Relaxed structures: Pm-3m KMgF3(100) on I41/amd TiO2(101)

5 cells of KMgF3(100) on 4 of TiO2(101), with [010] along [010]; the film is strained by +3.7% and −4.2% in the plane and +0.4% along its normal. The learned potential PET-MAD placed the film on the substrate, for up to three pairs of terminations. DFT then relaxed up to 6 Å on each side of the interface, with the rest of the substrate held and the rest of the film rigid, and the same atoms of each slab alone.

The interface (75 F, 25 K, 25 Mg, 96 O and 48 Ti atoms), relaxed in r2SCAN+rVV10:
269
Lattice="3.7853 0 0 0 20.4832 0 0 0 53.76" pbc="T T F"
O 3.781 0.949 7.023
O 1.888 6.07 7.023
O 3.781 11.191 7.023
O 1.888 16.312 7.023
O 1.89 3.062 7.656
O 3.783 8.183 7.656
O 1.89 13.304 7.656
O 3.783 18.425 7.656
Ti 3.782 2.561 7.878
Ti 1.889 7.681 7.878
Ti 3.782 12.802 7.878
Ti 1.889 17.923 7.878
O 3.782 4.516 8.428
Ti 1.884 4.893 8.446
O 1.89 9.637 8.428
Ti 3.777 10.013 8.446
O 3.782 14.757 8.428
Ti 1.884 15.134 8.446
O 1.89 19.878 8.428
Ti 3.777 20.255 8.446
O 3.784 1.625 9.387
O 1.891 6.746 9.387
O 3.784 11.867 9.387
O 1.891 16.988 9.387
O 1.891 4.502 10.485
O 3.784 9.622 10.485
O 1.891 14.743 10.485
O 3.784 19.864 10.485
Ti 0.004 1.138 11.282
Ti 1.897 6.258 11.282
Ti 0.004 11.379 11.282
Ti 1.897 16.5 11.282
O 1.893 1.54 11.408
O 0 6.661 11.408
O 1.893 11.782 11.408
O 0 16.902 11.408
O 0 3.019 11.963
O 1.893 8.14 11.963
O 0 13.26 11.963
O 1.893 18.381 11.963
Ti 1.893 3.386 12.109
Ti 0 8.506 12.109
Ti 1.893 13.627 12.109
Ti 0 18.748 12.109
O 0 0.109 12.843
O 1.893 5.229 12.843
O 0 10.35 12.843
O 1.893 15.471 12.843
O 1.893 3.053 14.014
O 0 8.174 14.014
O 1.893 13.295 14.014
O 0 18.415 14.014
Ti 1.893 4.897 14.747
Ti 0 10.018 14.747
Ti 1.893 15.138 14.747
Ti 0 20.259 14.747
O 1.893 0.143 14.893
O 0 5.264 14.893
O 1.893 10.385 14.893
O 0 15.505 14.893
O 0 1.62 15.48
O 1.893 6.74 15.48
O 0 11.861 15.48
O 1.893 16.982 15.48
Ti 1.893 1.986 15.627
Ti 0 7.107 15.627
Ti 1.893 12.228 15.627
Ti 0 17.349 15.627
O 1.893 3.83 16.36
O 0 8.951 16.36
O 1.893 14.072 16.36
O 0 19.193 16.36
O 1.893 1.654 17.531
O 0 6.775 17.531
O 1.893 11.896 17.531
O 0 17.016 17.531
Ti 1.893 3.498 18.264
Ti 0 8.619 18.264
Ti 1.893 13.739 18.264
Ti 0 18.86 18.264
O 0 3.865 18.41
O 1.893 8.985 18.41
O 0 14.106 18.41
O 1.893 19.227 18.41
O 0 0.221 18.998
O 1.893 5.341 18.998
O 0 10.462 18.998
O 1.893 15.583 18.998
Ti 1.893 0.588 19.144
Ti 0 5.708 19.144
Ti 1.893 10.829 19.144
Ti 0 15.95 19.144
O 1.893 2.431 19.877
O 0 7.552 19.877
O 1.893 12.673 19.877
O 0 17.794 19.877
O 1.893 0.255 21.048
O 0 5.376 21.048
O 1.893 10.497 21.048
O 0 15.617 21.048
Ti 1.893 2.099 21.782
Ti 0 7.219 21.782
Ti 1.893 12.34 21.782
Ti 0 17.461 21.782
O 0.001 2.466 21.919
O 1.891 7.59 21.894
O 3.777 12.705 21.93
O 1.896 17.831 21.918
O 1.892 3.935 22.512
O 0.001 9.06 22.505
O 1.887 14.181 22.508
O 0.004 19.304 22.517
Ti 0.002 4.316 22.622
Ti 1.892 9.435 22.607
Ti 3.781 14.586 22.647
Ti 1.897 19.692 22.658
O 3.775 6.148 23.329
O 1.897 1.016 23.41
O 1.853 11.225 23.382
O 0.009 16.374 23.428
O 1.923 8.997 24.524
O 3.769 14.174 24.547
O 3.784 4.012 24.557
O 1.909 19.278 24.559
Ti 3.758 5.878 25.241
O 1.871 6.281 25.244
Ti 1.825 10.872 25.316
Ti 1.905 0.797 25.398
O 3.732 11.207 25.406
Ti 0.011 15.997 25.432
O 0.012 1.201 25.549
O 1.91 16.447 25.506
O 1.86 12.703 26.012
O 1.905 2.658 26.141
Ti 1.878 8.095 26.111
Ti 3.745 13.118 26.064
Ti 0.009 3.152 26.216
Ti 1.916 18.426 26.167
O 3.765 7.609 26.272
O 0.024 17.869 26.408
O 1.904 20.13 26.842
O 3.781 4.941 26.865
O 1.701 9.754 26.854
O 0.008 14.788 26.885
F 1.918 6.839 27.971
F 0.076 12.316 28.028
F 0.043 2.863 28.154
Mg 0.027 6.51 28.278
F 1.938 17.884 28.296
Mg 0.233 10.315 28.729
Mg 0.048 17.927 28.79
F 0.081 8.382 28.911
Mg 0.083 14.219 28.875
Mg 0.064 1.166 28.963
F 1.955 1.319 29.083
F 2.114 10.546 29.14
F 1.974 14.024 29.055
F 0.049 19.796 29.061
F 0.071 16.099 29.213
F 0.047 5.792 30.108
K 1.958 3.744 30.387
K 2.002 8.153 30.692
F 0.071 1.725 30.862
F 0.175 10.204 30.884
F 0.095 13.963 30.911
F 0.075 18.054 30.875
K 2.013 12.135 31.005
K 1.971 16.018 30.952
K 1.964 20.041 30.971
F 1.983 5.875 32.548
F 0.09 3.869 32.742
F 0.102 7.872 32.738
Mg 0.085 1.786 32.815
Mg 0.09 5.861 32.769
Mg 0.117 9.994 32.824
F 1.978 1.788 32.867
F 2.01 9.915 32.883
F 0.104 12.022 32.943
Mg 0.097 14.054 32.875
F 1.989 14.076 32.897
F 0.09 16.086 32.889
Mg 0.085 18.114 32.852
F 1.978 18.127 32.87
F 0.084 20.184 32.857
F 0.095 1.767 34.824
K 1.988 3.816 34.824
F 0.095 5.864 34.824
K 1.988 7.912 34.824
F 0.095 9.96 34.824
K 1.988 12.009 34.824
F 0.095 14.057 34.824
K 1.988 16.105 34.824
F 0.095 18.154 34.824
K 1.988 20.202 34.824
Mg 0.095 1.767 36.807
F 1.988 1.767 36.807
F 0.095 3.816 36.807
Mg 0.095 5.864 36.807
F 1.988 5.864 36.807
F 0.095 7.912 36.807
Mg 0.095 9.96 36.807
F 1.988 9.96 36.807
F 0.095 12.009 36.807
Mg 0.095 14.057 36.807
F 1.988 14.057 36.807
F 0.095 16.105 36.807
Mg 0.095 18.154 36.807
F 1.988 18.154 36.807
F 0.095 20.202 36.807
F 0.095 1.767 38.791
K 1.988 3.816 38.791
F 0.095 5.864 38.791
K 1.988 7.912 38.791
F 0.095 9.96 38.791
K 1.988 12.009 38.791
F 0.095 14.057 38.791
K 1.988 16.105 38.791
F 0.095 18.154 38.791
K 1.988 20.202 38.791
Mg 0.095 1.767 40.775
F 1.988 1.767 40.775
F 0.095 3.816 40.775
Mg 0.095 5.864 40.775
F 1.988 5.864 40.775
F 0.095 7.912 40.775
Mg 0.095 9.96 40.775
F 1.988 9.96 40.775
F 0.095 12.009 40.775
Mg 0.095 14.057 40.775
F 1.988 14.057 40.775
F 0.095 16.105 40.775
Mg 0.095 18.154 40.775
F 1.988 18.154 40.775
F 0.095 20.202 40.775
F 0.094 1.767 42.765
K 1.986 3.812 42.753
F 0.094 5.863 42.765
K 1.986 7.908 42.753
F 0.094 9.96 42.765
K 1.986 12.005 42.753
F 0.094 14.057 42.765
K 1.986 16.102 42.753
F 0.094 18.153 42.765
K 1.986 20.198 42.753
F 1.985 1.765 44.746
F 0.093 3.814 44.747
F 1.985 5.862 44.746
F 0.093 7.911 44.747
F 1.985 9.958 44.746
F 0.093 12.008 44.747
F 1.985 14.055 44.746
F 0.093 16.104 44.747
F 1.985 18.152 44.746
F 0.093 20.201 44.747
Mg 0.093 1.767 44.763
Mg 0.093 5.864 44.763
Mg 0.093 9.96 44.763
Mg 0.093 14.057 44.763
Mg 0.093 18.153 44.763
F 0.091 1.767 46.745
K 1.987 3.814 46.673
F 0.091 5.863 46.745
K 1.987 7.911 46.673
F 0.091 9.96 46.745
K 1.987 12.007 46.673
F 0.091 14.057 46.745
K 1.987 16.104 46.673
F 0.091 18.153 46.745
K 1.987 20.201 46.673

The strained slab of Pm-3m KMgF3(100) alone (75 F, 25 K and 25 Mg atoms), relaxed in r2SCAN+rVV10:
125
Lattice="3.7853 0 0 0 20.4832 0 0 0 32" pbc="T T F"
F 1.986 1.766 6.964
F 1.987 5.866 6.967
F 1.986 9.962 6.961
F 1.986 14.058 6.966
F 1.987 18.153 6.962
Mg 0.093 1.769 7.203
F 0.091 3.816 7.186
Mg 0.093 5.865 7.205
F 0.092 7.913 7.188
Mg 0.094 9.961 7.202
F 0.092 12.01 7.184
Mg 0.094 14.059 7.203
F 0.092 16.107 7.186
Mg 0.094 18.154 7.203
F 0.092 20.203 7.187
F 0.094 1.77 9.145
K 1.987 3.817 9.102
F 0.094 5.863 9.146
K 1.989 7.912 9.104
F 0.094 9.964 9.144
K 1.988 12.011 9.099
F 0.094 14.058 9.145
K 1.989 16.105 9.099
F 0.093 18.154 9.144
K 1.99 20.207 9.095
Mg 0.095 1.769 11.134
F 1.988 1.769 11.121
F 0.095 3.817 11.13
Mg 0.095 5.866 11.135
F 1.988 5.865 11.122
F 0.095 7.914 11.128
Mg 0.096 9.964 11.133
F 1.988 9.961 11.121
F 0.095 12.01 11.13
Mg 0.096 14.06 11.134
F 1.988 14.057 11.121
F 0.094 16.107 11.13
Mg 0.095 18.157 11.133
F 1.988 18.155 11.122
F 0.094 20.203 11.129
F 0.096 1.769 13.117
K 1.988 3.817 13.117
F 0.096 5.866 13.117
K 1.988 7.914 13.117
F 0.096 9.962 13.117
K 1.988 12.011 13.117
F 0.096 14.059 13.117
K 1.988 16.107 13.117
F 0.096 18.155 13.117
K 1.989 20.204 13.117
Mg 0.096 1.769 15.101
F 1.988 1.769 15.101
F 0.096 3.817 15.101
Mg 0.096 5.866 15.101
F 1.988 5.866 15.101
F 0.096 7.914 15.101
Mg 0.096 9.962 15.101
F 1.988 9.962 15.101
F 0.096 12.011 15.101
Mg 0.096 14.059 15.101
F 1.988 14.059 15.101
F 0.096 16.107 15.101
Mg 0.096 18.155 15.101
F 1.988 18.155 15.101
F 0.096 20.204 15.101
F 0.096 1.769 17.084
K 1.988 3.817 17.084
F 0.096 5.866 17.084
K 1.988 7.914 17.084
F 0.096 9.962 17.084
K 1.988 12.011 17.084
F 0.096 14.059 17.084
K 1.988 16.107 17.084
F 0.096 18.155 17.084
K 1.989 20.204 17.084
Mg 0.096 1.769 19.068
F 1.988 1.769 19.068
F 0.096 3.817 19.068
Mg 0.096 5.866 19.068
F 1.988 5.866 19.068
F 0.096 7.914 19.068
Mg 0.096 9.962 19.068
F 1.988 9.962 19.068
F 0.096 12.011 19.068
Mg 0.096 14.059 19.068
F 1.988 14.059 19.068
F 0.096 16.107 19.068
Mg 0.096 18.155 19.068
F 1.988 18.155 19.068
F 0.096 20.204 19.068
K 1.986 3.813 21.047
K 1.986 7.91 21.047
K 1.986 12.007 21.047
K 1.986 16.103 21.047
K 1.986 20.2 21.047
F 0.094 1.768 21.058
F 0.094 5.865 21.058
F 0.094 9.962 21.058
F 0.094 14.058 21.058
F 0.094 18.155 21.058
F 1.986 1.767 23.04
F 0.094 3.816 23.04
F 1.986 5.863 23.04
F 0.094 7.913 23.04
F 1.986 9.96 23.04
F 0.094 12.009 23.04
F 1.986 14.057 23.04
F 0.094 16.106 23.04
F 1.986 18.153 23.04
F 0.094 20.203 23.04
Mg 0.094 1.769 23.056
Mg 0.094 5.865 23.056
Mg 0.094 9.962 23.056
Mg 0.094 14.059 23.056
Mg 0.094 18.155 23.056
F 0.092 1.768 25.039
K 1.988 3.816 24.966
F 0.092 5.865 25.039
K 1.988 7.912 24.966
F 0.092 9.962 25.039
K 1.988 12.009 24.966
F 0.092 14.058 25.039
K 1.988 16.106 24.966
F 0.092 18.155 25.039
K 1.988 20.202 24.966

The interface (75 F, 25 K, 25 Mg, 96 O and 48 Ti atoms), relaxed in r2SCAN+rVV10:
269
Lattice="3.7853 0 0 0 20.4832 0 0 0 53.76" pbc="T T F"
O 3.781 0.949 6.694
O 1.888 6.07 6.694
O 3.781 11.191 6.694
O 1.888 16.312 6.694
O 1.89 3.062 7.327
O 3.783 8.183 7.327
O 1.89 13.304 7.327
O 3.783 18.425 7.327
Ti 3.782 2.561 7.549
Ti 1.889 7.681 7.549
Ti 3.782 12.802 7.549
Ti 1.889 17.923 7.549
O 3.782 4.516 8.099
Ti 1.884 4.893 8.117
O 1.89 9.637 8.099
Ti 3.777 10.013 8.117
O 3.782 14.757 8.099
Ti 1.884 15.134 8.117
O 1.89 19.878 8.099
Ti 3.777 20.255 8.117
O 3.784 1.625 9.058
O 1.891 6.746 9.058
O 3.784 11.867 9.058
O 1.891 16.988 9.058
O 1.891 4.502 10.156
O 3.784 9.622 10.156
O 1.891 14.743 10.156
O 3.784 19.864 10.156
Ti 0.004 1.138 10.953
Ti 1.897 6.258 10.953
Ti 0.004 11.379 10.953
Ti 1.897 16.5 10.953
O 1.893 1.54 11.079
O 0 6.661 11.079
O 1.893 11.782 11.079
O 0 16.902 11.079
O 0 3.019 11.634
O 1.893 8.14 11.634
O 0 13.26 11.634
O 1.893 18.381 11.634
Ti 1.893 3.386 11.78
Ti 0 8.506 11.78
Ti 1.893 13.627 11.78
Ti 0 18.748 11.78
O 0 0.109 12.514
O 1.893 5.229 12.514
O 0 10.35 12.514
O 1.893 15.471 12.514
O 1.893 3.053 13.685
O 0 8.174 13.685
O 1.893 13.295 13.685
O 0 18.415 13.685
Ti 1.893 4.897 14.418
Ti 0 10.018 14.418
Ti 1.893 15.138 14.418
Ti 0 20.259 14.418
O 1.893 0.143 14.564
O 0 5.264 14.564
O 1.893 10.385 14.564
O 0 15.505 14.564
O 0 1.62 15.152
O 1.893 6.74 15.152
O 0 11.861 15.152
O 1.893 16.982 15.152
Ti 1.893 1.986 15.297
Ti 0 7.107 15.297
Ti 1.893 12.228 15.297
Ti 0 17.349 15.297
O 1.893 3.83 16.031
O 0 8.951 16.031
O 1.893 14.072 16.031
O 0 19.193 16.031
O 1.893 1.654 17.202
O 0 6.775 17.202
O 1.893 11.896 17.202
O 0 17.016 17.202
Ti 1.893 3.498 17.935
Ti 0 8.619 17.935
Ti 1.893 13.739 17.935
Ti 0 18.86 17.935
O 0 3.865 18.081
O 1.893 8.985 18.081
O 0 14.106 18.081
O 1.893 19.227 18.081
O 0 0.221 18.669
O 1.893 5.341 18.669
O 0 10.462 18.669
O 1.893 15.583 18.669
Ti 1.893 0.588 18.815
Ti 0 5.708 18.815
Ti 1.893 10.829 18.815
Ti 0 15.95 18.815
O 1.893 2.431 19.548
O 0 7.552 19.548
O 1.893 12.673 19.548
O 0 17.794 19.548
O 1.893 0.255 20.719
O 0 5.376 20.719
O 1.893 10.497 20.719
O 0 15.617 20.719
Ti 1.893 2.099 21.453
Ti 0 7.219 21.453
Ti 1.893 12.34 21.453
Ti 0 17.461 21.453
O 0 2.463 21.579
O 1.893 7.584 21.575
O 0 12.683 21.576
O 1.893 17.812 21.595
O 1.893 3.949 22.146
O 1.893 14.175 22.138
O 0 9.061 22.171
O 0.001 19.285 22.201
Ti 0.001 4.332 22.255
Ti 1.894 9.467 22.286
Ti 0 14.572 22.257
Ti 1.894 19.693 22.374
O 1.893 1.006 23.078
O 0.001 6.114 23.07
O 1.893 11.222 23.098
O 0.002 16.333 23.069
O 3.784 3.872 24.14
O 0.001 14.098 24.134
O 1.894 8.969 24.187
O 1.895 19.267 24.271
Ti 0.007 16.039 25.04
Ti 1.893 0.582 25.078
Ti 0.001 5.72 25.064
O 1.894 6.092 25.099
Ti 1.892 10.826 25.129
O 1.897 16.382 25.129
O 0 0.981 25.176
O 0 11.198 25.193
Ti 3.784 2.924 25.635
Ti 1.895 8.017 25.689
Ti 3.785 13.211 25.652
O 1.892 2.466 25.824
O 0.005 17.824 25.847
O 0.001 7.524 25.925
O 1.893 12.67 25.894
Ti 1.897 18.298 25.982
O 0 4.541 26.497
O 0.004 14.804 26.496
O 1.892 9.612 26.559
O 1.895 20.039 26.626
F 1.904 17.732 27.792
K 0.026 0.493 28.708
K 0.018 16.243 28.818
F 1.923 2.373 28.949
K 0.024 8.705 28.915
F 1.919 6.622 28.955
K 0.031 4.589 29.058
F 1.921 10.682 29.117
K 0.028 12.54 29.131
F 1.916 14.448 29.096
F 0.026 18.706 30.499
F 1.919 0.187 30.806
Mg 1.921 2.381 30.896
Mg 1.92 6.541 30.932
F 1.918 16.727 30.926
F 0.028 2.279 30.974
F 1.921 4.417 30.961
F 0.027 6.465 31.001
F 1.92 8.541 31.008
Mg 1.92 10.563 31.042
Mg 1.918 14.599 31.018
Mg 1.918 18.691 30.97
F 0.027 10.569 31.087
F 1.919 12.603 31.143
F 0.025 14.68 31.081
K 0.027 0.372 32.933
F 1.92 2.308 32.933
K 0.028 4.445 32.941
F 1.919 18.75 32.91
F 1.92 6.455 32.962
K 0.027 8.501 32.976
F 1.92 10.536 33.014
K 0.027 12.572 33.018
F 1.919 14.705 32.999
K 0.026 16.627 32.976
F 1.92 0.309 34.961
F 0.027 2.357 34.961
Mg 1.92 2.357 34.961
F 1.92 4.405 34.961
F 0.027 6.454 34.961
Mg 1.92 6.454 34.961
F 1.92 8.502 34.961
F 0.027 10.55 34.961
Mg 1.92 10.55 34.961
F 1.92 12.599 34.961
F 0.027 14.647 34.961
Mg 1.92 14.647 34.961
F 1.92 16.695 34.961
F 0.027 18.744 34.961
Mg 1.92 18.744 34.961
K 0.027 0.309 36.944
F 1.92 2.357 36.944
K 0.027 4.405 36.944
F 1.92 6.454 36.944
K 0.027 8.502 36.944
F 1.92 10.55 36.944
K 0.027 12.599 36.944
F 1.92 14.647 36.944
K 0.027 16.695 36.944
F 1.92 18.744 36.944
F 1.92 0.309 38.928
F 0.027 2.357 38.928
Mg 1.92 2.357 38.928
F 1.92 4.405 38.928
F 0.027 6.454 38.928
Mg 1.92 6.454 38.928
F 1.92 8.502 38.928
F 0.027 10.55 38.928
Mg 1.92 10.55 38.928
F 1.92 12.599 38.928
F 0.027 14.647 38.928
Mg 1.92 14.647 38.928
F 1.92 16.695 38.928
F 0.027 18.744 38.928
Mg 1.92 18.744 38.928
K 0.027 0.309 40.912
F 1.92 2.357 40.912
K 0.027 4.405 40.912
F 1.92 6.454 40.912
K 0.027 8.502 40.912
F 1.92 10.55 40.912
K 0.027 12.599 40.912
F 1.92 14.647 40.912
K 0.027 16.695 40.912
F 1.92 18.744 40.912
F 1.918 0.31 42.899
F 0.026 2.358 42.906
Mg 1.919 2.358 42.895
F 1.918 4.406 42.899
F 0.026 6.455 42.906
Mg 1.919 6.455 42.895
F 1.918 8.503 42.899
F 0.026 10.551 42.906
Mg 1.919 10.552 42.895
F 1.918 12.6 42.899
F 0.026 14.648 42.906
Mg 1.919 14.648 42.895
F 1.918 16.696 42.899
F 0.026 18.745 42.906
Mg 1.919 18.745 42.895
K 0.023 0.306 44.923
F 1.918 2.357 44.884
K 0.023 4.403 44.923
F 1.918 6.453 44.884
K 0.023 8.499 44.923
F 1.918 10.55 44.884
K 0.023 12.596 44.923
F 1.918 14.646 44.884
K 0.023 16.693 44.923
F 1.918 18.743 44.884
F 1.912 0.307 46.835
Mg 1.917 2.356 46.825
F 1.912 4.404 46.835
Mg 1.917 6.453 46.825
F 1.912 8.501 46.835
Mg 1.917 10.549 46.825
F 1.912 12.597 46.835
Mg 1.917 14.646 46.825
F 1.912 16.694 46.835
Mg 1.917 18.743 46.825
F 0.025 2.357 47.067
F 0.025 6.454 47.067
F 0.025 10.551 47.067
F 0.025 14.647 47.067
F 0.025 18.744 47.067

The strained slab of Pm-3m KMgF3(100) alone (75 F, 25 K and 25 Mg atoms), relaxed in r2SCAN+rVV10:
125
Lattice="3.7853 0 0 0 20.4832 0 0 0 32" pbc="T T F"
K 0.032 0.3 7.032
F 1.923 2.346 6.962
K 0.032 4.393 7.032
F 1.923 6.441 6.963
K 0.033 8.488 7.032
F 1.924 10.537 6.963
K 0.032 12.585 7.032
F 1.923 14.633 6.963
K 0.033 16.687 7.03
F 1.923 18.73 6.963
Mg 1.924 2.345 8.939
Mg 1.924 6.442 8.94
Mg 1.924 10.538 8.939
Mg 1.924 14.635 8.938
Mg 1.924 18.731 8.938
F 1.924 0.296 8.955
F 0.031 2.343 8.967
F 1.924 4.392 8.958
F 0.031 6.44 8.968
F 1.924 8.489 8.958
F 0.031 10.536 8.969
F 1.924 12.586 8.957
F 0.031 14.634 8.969
F 1.924 16.683 8.956
F 0.031 18.731 8.967
F 1.924 2.344 10.942
F 1.924 6.441 10.942
F 1.924 10.538 10.942
F 1.924 14.635 10.942
F 1.924 18.732 10.942
K 0.032 0.295 10.953
K 0.032 4.393 10.953
K 0.033 8.49 10.953
K 0.032 12.586 10.952
K 0.033 16.68 10.952
F 1.925 0.297 12.934
F 0.032 2.345 12.934
Mg 1.925 2.345 12.934
F 1.925 4.393 12.934
F 0.032 6.442 12.934
Mg 1.925 6.442 12.934
F 1.925 8.49 12.934
F 0.032 10.538 12.934
Mg 1.925 10.538 12.934
F 1.925 12.587 12.934
F 0.032 14.635 12.934
Mg 1.925 14.635 12.934
F 1.925 16.683 12.934
F 0.032 18.732 12.934
Mg 1.925 18.732 12.934
K 0.032 0.297 14.917
F 1.925 2.345 14.917
K 0.032 4.393 14.917
F 1.925 6.442 14.917
K 0.032 8.49 14.917
F 1.925 10.538 14.917
K 0.032 12.587 14.917
F 1.925 14.635 14.917
K 0.032 16.683 14.917
F 1.925 18.732 14.917
F 1.925 0.297 16.901
F 0.032 2.345 16.901
Mg 1.925 2.345 16.901
F 1.925 4.393 16.901
F 0.032 6.442 16.901
Mg 1.925 6.442 16.901
F 1.925 8.49 16.901
F 0.032 10.538 16.901
Mg 1.925 10.538 16.901
F 1.925 12.587 16.901
F 0.032 14.635 16.901
Mg 1.925 14.635 16.901
F 1.925 16.683 16.901
F 0.032 18.732 16.901
Mg 1.925 18.732 16.901
K 0.032 0.297 18.884
F 1.925 2.345 18.884
K 0.032 4.393 18.884
F 1.925 6.442 18.884
K 0.032 8.49 18.884
F 1.925 10.538 18.884
K 0.032 12.587 18.884
F 1.925 14.635 18.884
K 0.032 16.683 18.884
F 1.925 18.732 18.884
F 1.923 0.298 20.872
F 0.031 2.346 20.879
Mg 1.925 2.346 20.868
F 1.923 4.394 20.872
F 0.031 6.443 20.879
Mg 1.925 6.443 20.868
F 1.923 8.491 20.872
F 0.031 10.539 20.879
Mg 1.925 10.54 20.868
F 1.923 12.588 20.872
F 0.031 14.636 20.879
Mg 1.925 14.636 20.868
F 1.923 16.684 20.872
F 0.031 18.733 20.879
Mg 1.925 18.733 20.868
K 0.029 0.294 22.895
F 1.923 2.345 22.857
K 0.029 4.391 22.895
F 1.923 6.441 22.857
K 0.029 8.488 22.895
F 1.923 10.538 22.857
K 0.029 12.584 22.895
F 1.923 14.635 22.857
K 0.029 16.681 22.895
F 1.923 18.731 22.857
F 1.917 0.295 24.807
Mg 1.923 2.344 24.797
F 1.917 4.392 24.807
Mg 1.923 6.441 24.797
F 1.917 8.489 24.807
Mg 1.923 10.537 24.797
F 1.917 12.585 24.807
Mg 1.923 14.634 24.797
F 1.917 16.682 24.807
Mg 1.923 18.731 24.797
F 0.031 2.345 25.04
F 0.031 6.442 25.04
F 0.031 10.539 25.04
F 0.031 14.635 25.04
F 0.031 18.732 25.04
